Nb2MoS5Se (Cm)

Nb2MoS5Se was built from Ta2MoS5Se (Cm; itself a constructed crystal) by replacing Ta by Nb.

r2SCAN+D3(BJ): meta-GGA DFT (our DFT code), gave the structure
HSE06+D3(BJ): hybrid DFT (our DFT code), relaxed for itself
rVV10: plane-wave DFT (our DFT code), relaxed for itself

Computing times, on virtual CPUs of a shared AMD EPYC server
Method | k-points | One run
r2SCAN+D3(BJ) (our DFT code) | 7×7×6 | 2.6 min on 1 CPU
rVV10 (our DFT code) | 7×7×6 | 98 s on 1 CPU
TASK (VASP) | 7×7×6 | not given
r2SCAN+D3(BJ)-ATM (our DFT code) | 7×7×6 | 2.1 min on 1 CPU
HSE06+D3(BJ) (our DFT code) | 7×7×6 | 3.5 min on 8 CPUs
One run is the wall time to compute the 9-atom cell from scratch, at fixed geometry with those k-points, plus any analysis of its bands, orbitals and charges, which differs between methods.

The formation energy's elemental references include the S8 molecule. HSE06+D3(BJ) (our DFT code): In tests on layered crystals, this functional made a layer's own lattice about 1% too small, and put the layers about 3% too close. HSE06+D3(BJ) tends to make a metal's bands too wide and its moments too large, so a GGA is often nearer to measurement. The density of states is a broadened average over interpolated bands, and can be 20% or more from the value at the Fermi level itself.

The crystal is monoclinic (Cm). Its primitive cell in extended XYZ format, in Å:
9
Lattice="2.8663 -4.9504 0.0006 2.8663 4.9504 0.0006 -1.9005 0 6.0845" pbc="T T T"
S 1.012 0 1.496
S 3.813 1.623 1.543
S 3.813 -1.623 1.543
S 1.917 1.622 4.539
S 1.917 -1.622 4.539
Se -0.889 0 4.38
Mo 1.007 0 6.084
Nb 2.862 -3.287 0.005
Nb 2.862 3.287 0.005

At 0 K, rVV10 finds no imaginary vibration at the zone centre.

Property | r2SCAN+D3(BJ) | HSE06+D3(BJ) | rVV10
Formation energy (eV/atom) | −1.149 | −1.136 | −1.033
Volume per atom (Å³) | 19.19 | 17.73 | 19.85
Bulk modulus (GPa) | 53 | n/a | 52
Density of states within 0.4 eV of E_F (states/eV per atom) | 0.61 | 0.48 | 0.66
Shear modulus (GPa) | 33 | n/a | 29

It has no band gap in r2SCAN+D3(BJ), and the states at the Fermi level are mainly Nb d, Mo d and S p. It has none in HSE06+D3(BJ) either.